Relaxed crystal structures

CsTi3InBi4 (P6/mmm), relaxed in r2SCAN+rVV10:
{"group": "P6/mmm", "cell": {"a": 5.809, "c": 9.395}, "sites": [["Cs", "1a", 0, 0, 0], ["Ti", "3g", 0.5, 0, 0.5], ["In", "1b", 0, 0, 0.5], ["Bi", "4h", "1/3", "2/3", 0.243]]}

CsTi9In2Bi5 (Amm2), relaxed in r2SCAN+rVV10:
{"group": "Amm2", "cell": {"a": 13.958, "b": 6.011, "c": 10.028}, "sites": [["Cs", "2a", 0, 0, 0], ["Ti", "2b", 0.5, 0, 0.2044], ["Ti", "4c", 0.3301, 0, 0.4949], ["Ti", "4e", 0.5, 0.2446, 0.9289], ["Ti", "8f", 0.328, 0.2462, 0.756], ["In", "4c", 0.3236, 0, 0.0098], ["Bi", "2b", 0.5, 0, 0.6764], ["Bi", "4c", 0.1543, 0, 0.333], ["Bi", "4c", 0.1576, 0, 0.6688]]}

CsZr3InBi4 (P6/mmm), relaxed in r2SCAN+rVV10:
{"group": "P6/mmm", "cell": {"a": 6.108, "c": 9.369}, "sites": [["Cs", "1a", 0, 0, 0], ["Zr", "3g", 0.5, 0, 0.5], ["In", "1b", 0, 0, 0.5], ["Bi", "4h", "1/3", "2/3", 0.2276]]}

CsZr3Bi5 (P6/mmm), relaxed in r2SCAN+rVV10:
{"group": "P6/mmm", "cell": {"a": 6.095, "c": 9.362}, "sites": [["Cs", "1a", 0, 0, 0], ["Zr", "3g", 0.5, 0, 0.5], ["Bi", "1b", 0, 0, 0.5], ["Bi", "4h", "1/3", "2/3", 0.2268]]}

KPtIn3 (P4/nmm), relaxed in r2SCAN+rVV10:
{"group": "P4/nmm", "origin": 2, "cell": {"a": 4.492, "c": 16.252}, "sites": [["K", "2c", 0.25, 0.25, 0.6215], ["Pt", "2c", 0.25, 0.25, 0.0974], ["In", "2a", 0.75, 0.25, 0], ["In", "4f", 0.75, 0.25, 0.1981]]}

Nb2InB (Cmcm), relaxed in r2SCAN:
{"group": "Cmcm", "cell": {"a": 3.331, "b": 24.7, "c": 3.184}, "sites": [["B", "4c", 0, 0.0209, 0.25], ["Nb", "4c", 0, 0.4486, 0.25], ["Nb", "4c", 0, 0.1226, 0.25], ["In", "4c", 0, 0.3043, 0.25]]}

Nb4In2SnB2 (P-6m2), relaxed in r2SCAN+rVV10:
{"group": "P-6m2", "cell": {"a": 3.249, "c": 17.139}, "sites": [["Sn", "1e", "2/3", "1/3", 0], ["Nb", "2h", "1/3", "2/3", 0.1345], ["B", "2g", 0, 0, 0.2078], ["Nb", "2i", "2/3", "1/3", 0.2786], ["In", "2h", "1/3", "2/3", 0.4175]]}

LiNb6In2B3Bi2 (P-3m1), relaxed in r2SCAN:
{"group": "P-3m1", "cell": {"a": 3.311, "c": 26.065}, "sites": [["B", "1a", 0, 0, 0], ["Nb", "2d", "1/3", "2/3", 0.0464], ["In", "2d", "2/3", "1/3", 0.1377], ["Nb", "2d", "1/3", "2/3", 0.2289], ["B", "2c", 0, 0, 0.2749], ["Nb", "2d", "2/3", "1/3", 0.3213], ["Bi", "2d", "1/3", "2/3", 0.4116], ["Li", "1b", 0, 0, 0.5]]}

Nb3MoInB4 (Immm), relaxed in r2SCAN+rVV10:
{"group": "Immm", "cell": {"a": 3.234, "b": 3.12, "c": 45.146}, "sites": [["In", "4i", 0, 0, 0.0317], ["Nb", "4i", 0, 0, 0.4222], ["B", "4i", 0, 0, 0.0963], ["B", "4j", 0.5, 0, 0.3829], ["Mo", "4j", 0.5, 0, 0.1337], ["Nb", "4j", 0.5, 0, 0.3269], ["B", "4j", 0.5, 0, 0.1902], ["B", "4i", 0, 0, 0.2874], ["Nb", "4i", 0, 0, 0.2297]]}

Nb3Mo2In2B5 (Cmcm), relaxed in r2SCAN+rVV10:
{"group": "Cmcm", "cell": {"a": 3.22, "b": 63.56, "c": 3.114}, "sites": [["B", "4c", 0, 0.0077, 0.25], ["Nb", "4c", 0, 0.4799, 0.25], ["Mo", "4c", 0, 0.0485, 0.25], ["B", "4c", 0, 0.4402, 0.25], ["B", "4c", 0, 0.5757, 0.25], ["Nb", "4c", 0, 0.9121, 0.25], ["Mo", "4c", 0, 0.6159, 0.25], ["B", "4c", 0, 0.8724, 0.25], ["B", "4c", 0, 0.1425, 0.25], ["Nb", "4c", 0, 0.3443, 0.25], ["In", "4c", 0, 0.1878, 0.25], ["In", "4c", 0, 0.2327, 0.25]]}

NbMoInB2 (Immm), relaxed in r2SCAN+rVV10:
{"group": "Immm", "cell": {"a": 3.201, "b": 3.101, "c": 83.732}, "sites": [["In", "4i", 0, 0, 0.0183], ["In", "4i", 0, 0, 0.4532], ["In", "4i", 0, 0, 0.4185], ["Nb", "4i", 0, 0, 0.1063], ["B", "4i", 0, 0, 0.3836], ["B", "4j", 0.5, 0, 0.1277], ["Mo", "4j", 0.5, 0, 0.3634], ["Nb", "4j", 0.5, 0, 0.158], ["B", "4j", 0.5, 0, 0.3327], ["B", "4i", 0, 0, 0.1793], ["Mo", "4i", 0, 0, 0.312], ["Nb", "4i", 0, 0, 0.2096], ["B", "4i", 0, 0, 0.2809], ["B", "4j", 0.5, 0, 0.2308], ["Mo", "4j", 0.5, 0, 0.2606]]}

Nb3Mo3TlIn2B6 (Immm), relaxed in r2SCAN+rVV10:
{"group": "Immm", "cell": {"a": 3.202, "b": 3.101, "c": 85.047}, "sites": [["Tl", "4i", 0, 0, 0.0197], ["In", "4i", 0, 0, 0.4502], ["In", "4i", 0, 0, 0.416], ["Nb", "4i", 0, 0, 0.1085], ["B", "4i", 0, 0, 0.3815], ["B", "4j", 0.5, 0, 0.1296], ["Mo", "4j", 0.5, 0, 0.3616], ["Nb", "4j", 0.5, 0, 0.1594], ["B", "4j", 0.5, 0, 0.3314], ["B", "4i", 0, 0, 0.1804], ["Mo", "4i", 0, 0, 0.3111], ["Nb", "4i", 0, 0, 0.2102], ["B", "4i", 0, 0, 0.2805], ["B", "4j", 0.5, 0, 0.2311], ["Mo", "4j", 0.5, 0, 0.2604]]}

Nb3Mo3TlIn2B6 (Pmmn), no spin, relaxed in r2SCAN+rVV10:
{"group": "Pmmn", "origin": 1, "cell": {"a": 3.203, "b": 3.103, "c": 42.234}, "sites": [["Tl", "2a", 0, 0, 0.0363], ["In", "2a", 0, 0, 0.9031], ["In", "2a", 0, 0, 0.8342], ["Nb", "2a", 0, 0, 0.2152], ["B", "2a", 0, 0, 0.7647], ["B", "2b", 0, 0.5, 0.7424], ["Mo", "2b", 0, 0.5, 0.2754], ["Nb", "2b", 0, 0.5, 0.6824], ["B", "2b", 0, 0.5, 0.3361], ["B", "2a", 0, 0, 0.36], ["Mo", "2a", 0, 0, 0.6229], ["Nb", "2a", 0, 0, 0.42], ["B", "2a", 0, 0, 0.5614], ["B", "2b", 0, 0.5, 0.538], ["Mo", "2b", 0, 0.5, 0.479]]}

NbMoInB2 (Cmcm), relaxed in r2SCAN+rVV10:
{"group": "Cmcm", "cell": {"a": 3.099, "b": 83.267, "c": 3.205}, "sites": [["In", "4c", 0, 0.0169, 0.25], ["In", "4c", 0, 0.4544, 0.25], ["In", "4c", 0, 0.4193, 0.25], ["Nb", "4c", 0, 0.1056, 0.25], ["B", "4c", 0, 0.3843, 0.25], ["B", "4c", 0, 0.873, 0.25], ["Mo", "4c", 0, 0.6361, 0.25], ["Nb", "4c", 0, 0.8425, 0.25], ["B", "4c", 0, 0.6669, 0.25], ["B", "4c", 0, 0.179, 0.25], ["Mo", "4c", 0, 0.3123, 0.25], ["Nb", "4c", 0, 0.2094, 0.25], ["B", "4c", 0, 0.2811, 0.25], ["B", "4c", 0, 0.7693, 0.25], ["Mo", "4c", 0, 0.7394, 0.25]]}

NbMoInB2 (Pmmn), relaxed in r2SCAN+rVV10:
{"group": "Pmmn", "origin": 1, "cell": {"a": 3.209, "b": 3.104, "c": 55.362}, "sites": [["In", "2a", 0, 0, 0.0231], ["In", "2b", 0, 0.5, 0.9269], ["In", "2b", 0, 0.5, 0.1156], ["In", "2b", 0, 0.5, 0.1679], ["Nb", "2b", 0, 0.5, 0.7948], ["B", "2b", 0, 0.5, 0.2204], ["B", "2a", 0, 0, 0.2374], ["Mo", "2a", 0, 0, 0.749], ["Nb", "2a", 0, 0, 0.2832], ["B", "2a", 0, 0, 0.7028], ["B", "2b", 0, 0.5, 0.6846], ["Mo", "2b", 0, 0.5, 0.3286], ["Nb", "2b", 0, 0.5, 0.639], ["B", "2b", 0, 0.5, 0.3751], ["B", "2a", 0, 0, 0.3933], ["Mo", "2a", 0, 0, 0.5938], ["Nb", "2a", 0, 0, 0.4391], ["B", "2a", 0, 0, 0.5469], ["B", "2b", 0, 0.5, 0.5289], ["Mo", "2b", 0, 0.5, 0.484]]}
